Relaxed surfaces of ZrRh (Cmcm)

Miller indices refer to the conventional cell with roughly a = 3.4 Å, b = 19.6 Å, c = 4.3 Å. A slab's termination, or an adsorbate's site, needn't be the most stable one. Unless it was free, the lattice is the bulk crystal's, which may come from another functional.

A (100) slab (20 Rh and 20 Zr atoms), relaxed in r2SCAN:
40
Lattice="4.3351 0 0 0 19.6893 0 0 0 21.7748" pbc="T T F"
Zr 3.251 1.275 7.545
Zr 1.084 18.414 7.545
Rh 1.084 6.453 7.58
Rh 3.251 13.236 7.58
Zr 1.084 4.056 7.662
Zr 3.251 15.634 7.662
Rh 3.251 8.547 7.751
Rh 1.084 11.143 7.751
Rh 1.084 1.062 9.056
Rh 3.251 3.279 9.131
Zr 1.084 8.683 9.147
Zr 3.251 11.006 9.147
Rh 1.084 16.41 9.131
Rh 3.251 18.628 9.056
Zr 3.251 6.129 9.176
Zr 1.084 13.561 9.176
Zr 3.251 1.207 10.887
Zr 1.084 3.899 10.887
Rh 1.084 6.552 10.887
Rh 3.251 8.73 10.887
Rh 1.084 10.959 10.887
Rh 3.251 13.138 10.887
Zr 3.251 15.79 10.887
Zr 1.084 18.483 10.887
Rh 3.251 3.279 12.644
Zr 3.251 6.129 12.598
Zr 1.084 8.683 12.628
Zr 3.251 11.006 12.628
Zr 1.084 13.561 12.598
Rh 1.084 16.41 12.644
Rh 1.084 1.062 12.719
Rh 3.251 18.628 12.719
Rh 3.251 8.547 14.023
Rh 1.084 11.143 14.023
Zr 1.084 4.056 14.113
Zr 3.251 15.634 14.113
Zr 3.251 1.275 14.23
Rh 1.084 6.453 14.195
Rh 3.251 13.236 14.195
Zr 1.084 18.414 14.23

A (100) slab with S added as an adsorbate (40 Rh, 1 S and 40 Zr atoms), relaxed in r2SCAN with the first 48 atoms held:
81
Lattice="8.6701 0 0 0 19.6893 0 0 0 21.7748" pbc="T T F"
Zr 3.251 1.275 6.295
Zr 7.586 1.275 6.295
Rh 1.084 6.453 6.33
Rh 5.419 6.453 6.33
Rh 3.251 13.236 6.33
Rh 7.586 13.236 6.33
Zr 1.084 18.414 6.295
Zr 5.419 18.414 6.295
Zr 1.084 4.056 6.412
Zr 5.419 4.056 6.412
Zr 3.251 15.634 6.412
Zr 7.586 15.634 6.412
Rh 3.251 8.547 6.501
Rh 7.586 8.547 6.501
Rh 1.084 11.143 6.501
Rh 5.419 11.143 6.501
Rh 1.084 1.062 7.806
Rh 5.419 1.062 7.806
Rh 3.251 18.628 7.806
Rh 7.586 18.628 7.806
Rh 3.251 3.279 7.881
Rh 7.586 3.279 7.881
Zr 3.251 6.129 7.926
Zr 7.586 6.129 7.926
Zr 1.084 8.683 7.897
Zr 5.419 8.683 7.897
Zr 3.251 11.006 7.897
Zr 7.586 11.006 7.897
Zr 1.084 13.561 7.926
Zr 5.419 13.561 7.926
Rh 1.084 16.41 7.881
Rh 5.419 16.41 7.881
Zr 3.251 1.207 9.637
Zr 7.586 1.207 9.637
Zr 1.084 3.899 9.637
Zr 5.419 3.899 9.637
Rh 1.084 6.552 9.637
Rh 5.419 6.552 9.637
Rh 3.251 8.73 9.637
Rh 7.586 8.73 9.637
Rh 1.084 10.959 9.637
Rh 5.419 10.959 9.637
Rh 3.251 13.138 9.637
Rh 7.586 13.138 9.637
Zr 3.251 15.79 9.637
Zr 7.586 15.79 9.637
Zr 1.084 18.483 9.637
Zr 5.419 18.483 9.637
Rh 3.251 18.56 11.217
Zr 7.586 6.097 11.338
Rh 1.102 16.415 11.331
Rh 5.401 16.415 11.331
Rh 1.093 1.041 11.432
Rh 5.41 1.041 11.432
Rh 7.586 3.215 11.409
Rh 3.251 3.291 11.389
Zr 3.251 6.112 11.35
Zr 1.081 8.682 11.377
Zr 5.421 8.682 11.377
Zr 3.251 11.01 11.368
Zr 7.586 11.03 11.396
Zr 1.053 13.59 11.361
Zr 5.45 13.59 11.361
Rh 7.586 18.613 11.352
Rh 3.251 8.524 12.763
Rh 7.586 8.545 12.763
Rh 1.089 11.136 12.77
Rh 5.414 11.136 12.77
Zr 3.251 15.64 12.847
Zr 7.586 15.827 12.844
Zr 3.251 1.251 12.939
Zr 1.057 4.003 12.853
Zr 5.445 4.003 12.853
Rh 1.067 6.421 12.918
Rh 5.436 6.421 12.918
Rh 3.251 13.219 12.91
Rh 7.586 13.298 12.947
Zr 7.586 1.042 12.999
Zr 1.335 18.373 13.092
Zr 5.168 18.373 13.092
S 7.586 18.241 14.092

A (100) slab with S added as an adsorbate (40 Rh, 1 S and 40 Zr atoms), relaxed in r2SCAN with the first 48 atoms held:
81
Lattice="8.6701 0 0 0 19.6893 0 0 0 21.7748" pbc="T T F"
Zr 3.251 1.275 6.295
Zr 7.586 1.275 6.295
Rh 1.084 6.453 6.33
Rh 5.419 6.453 6.33
Rh 3.251 13.236 6.33
Rh 7.586 13.236 6.33
Zr 1.084 18.414 6.295
Zr 5.419 18.414 6.295
Zr 1.084 4.056 6.412
Zr 5.419 4.056 6.412
Zr 3.251 15.634 6.412
Zr 7.586 15.634 6.412
Rh 3.251 8.547 6.501
Rh 7.586 8.547 6.501
Rh 1.084 11.143 6.501
Rh 5.419 11.143 6.501
Rh 1.084 1.062 7.806
Rh 5.419 1.062 7.806
Rh 3.251 18.628 7.806
Rh 7.586 18.628 7.806
Rh 3.251 3.279 7.881
Rh 7.586 3.279 7.881
Zr 3.251 6.129 7.926
Zr 7.586 6.129 7.926
Zr 1.084 8.683 7.897
Zr 5.419 8.683 7.897
Zr 3.251 11.006 7.897
Zr 7.586 11.006 7.897
Zr 1.084 13.561 7.926
Zr 5.419 13.561 7.926
Rh 1.084 16.41 7.881
Rh 5.419 16.41 7.881
Zr 3.251 1.207 9.637
Zr 7.586 1.207 9.637
Zr 1.084 3.899 9.637
Zr 5.419 3.899 9.637
Rh 1.084 6.552 9.637
Rh 5.419 6.552 9.637
Rh 3.251 8.73 9.637
Rh 7.586 8.73 9.637
Rh 1.084 10.959 9.637
Rh 5.419 10.959 9.637
Rh 3.251 13.138 9.637
Rh 7.586 13.138 9.637
Zr 3.251 15.79 9.637
Zr 7.586 15.79 9.637
Zr 1.084 18.483 9.637
Zr 5.419 18.483 9.637
Rh 3.251 18.64 11.248
Zr 7.586 6.118 11.348
Rh 7.586 3.245 11.414
Rh 3.251 3.287 11.381
Zr 3.251 6.135 11.354
Zr 1.076 8.682 11.38
Zr 5.426 8.682 11.381
Zr 3.251 10.999 11.38
Zr 7.586 11.012 11.381
Zr 1.107 13.557 11.356
Zr 5.396 13.557 11.356
Rh 1.088 16.409 11.382
Rh 5.415 16.409 11.382
Rh 1.087 1.035 11.456
Rh 5.415 1.035 11.457
Rh 7.586 18.58 11.543
Rh 3.251 8.53 12.772
Rh 7.586 8.526 12.787
Rh 1.077 11.132 12.776
Rh 5.425 11.132 12.776
Zr 7.586 15.709 12.808
Zr 1.072 4.044 12.866
Zr 5.431 4.044 12.866
Rh 1.076 6.444 12.949
Rh 5.427 6.444 12.949
Rh 7.586 13.271 12.886
Zr 3.251 15.594 12.905
Zr 7.587 1.17 12.969
Zr 3.251 1.336 12.959
Rh 3.251 13.172 13.018
Zr 1.314 18.366 13.034
Zr 5.19 18.366 13.034
S 3.252 17.616 14.624

A (100) slab with S added as an adsorbate (40 Rh, 1 S and 40 Zr atoms), relaxed in r2SCAN with the first 48 atoms held:
81
Lattice="8.6701 0 0 0 19.6893 0 0 0 21.7748" pbc="T T F"
Zr 3.251 1.275 6.295
Zr 7.586 1.275 6.295
Rh 1.084 6.453 6.33
Rh 5.419 6.453 6.33
Rh 3.251 13.236 6.33
Rh 7.586 13.236 6.33
Zr 1.084 18.414 6.295
Zr 5.419 18.414 6.295
Zr 1.084 4.056 6.412
Zr 5.419 4.056 6.412
Zr 3.251 15.634 6.412
Zr 7.586 15.634 6.412
Rh 3.251 8.547 6.501
Rh 7.586 8.547 6.501
Rh 1.084 11.143 6.501
Rh 5.419 11.143 6.501
Rh 1.084 1.062 7.806
Rh 5.419 1.062 7.806
Rh 3.251 18.628 7.806
Rh 7.586 18.628 7.806
Rh 3.251 3.279 7.881
Rh 7.586 3.279 7.881
Zr 3.251 6.129 7.926
Zr 7.586 6.129 7.926
Zr 1.084 8.683 7.897
Zr 5.419 8.683 7.897
Zr 3.251 11.006 7.897
Zr 7.586 11.006 7.897
Zr 1.084 13.561 7.926
Zr 5.419 13.561 7.926
Rh 1.084 16.41 7.881
Rh 5.419 16.41 7.881
Zr 3.251 1.207 9.637
Zr 7.586 1.207 9.637
Zr 1.084 3.899 9.637
Zr 5.419 3.899 9.637
Rh 1.084 6.552 9.637
Rh 5.419 6.552 9.637
Rh 3.251 8.73 9.637
Rh 7.586 8.73 9.637
Rh 1.084 10.959 9.637
Rh 5.419 10.959 9.637
Rh 3.251 13.138 9.637
Rh 7.586 13.138 9.637
Zr 3.251 15.79 9.637
Zr 7.586 15.79 9.637
Zr 1.084 18.483 9.637
Zr 5.419 18.483 9.637
Rh 1.084 1.242 11.151
Zr 1.084 13.558 11.344
Zr 5.419 13.566 11.348
Rh 3.267 3.286 11.385
Rh 7.571 3.286 11.385
Zr 3.257 6.117 11.352
Zr 7.581 6.117 11.352
Zr 1.084 8.677 11.374
Zr 5.419 8.673 11.386
Zr 3.252 11.001 11.379
Zr 7.585 11.001 11.379
Rh 1.084 16.375 11.352
Rh 5.419 16.421 11.399
Rh 5.419 1.059 11.487
Rh 3.237 18.601 11.486
Rh 7.601 18.601 11.486
Zr 5.419 3.981 12.847
Rh 3.249 8.538 12.776
Rh 7.589 8.538 12.776
Rh 1.084 11.131 12.773
Rh 5.419 11.143 12.774
Zr 3.247 15.649 12.849
Zr 7.591 15.649 12.849
Zr 1.084 4.06 12.852
Rh 5.419 6.419 12.927
Rh 3.248 13.236 12.933
Rh 7.589 13.236 12.933
Zr 3.026 1.218 12.98
Zr 7.812 1.218 12.98
Rh 1.084 6.45 12.95
Zr 5.419 18.492 12.96
Zr 1.084 18.333 13.064
S 1.084 0.75 14.653
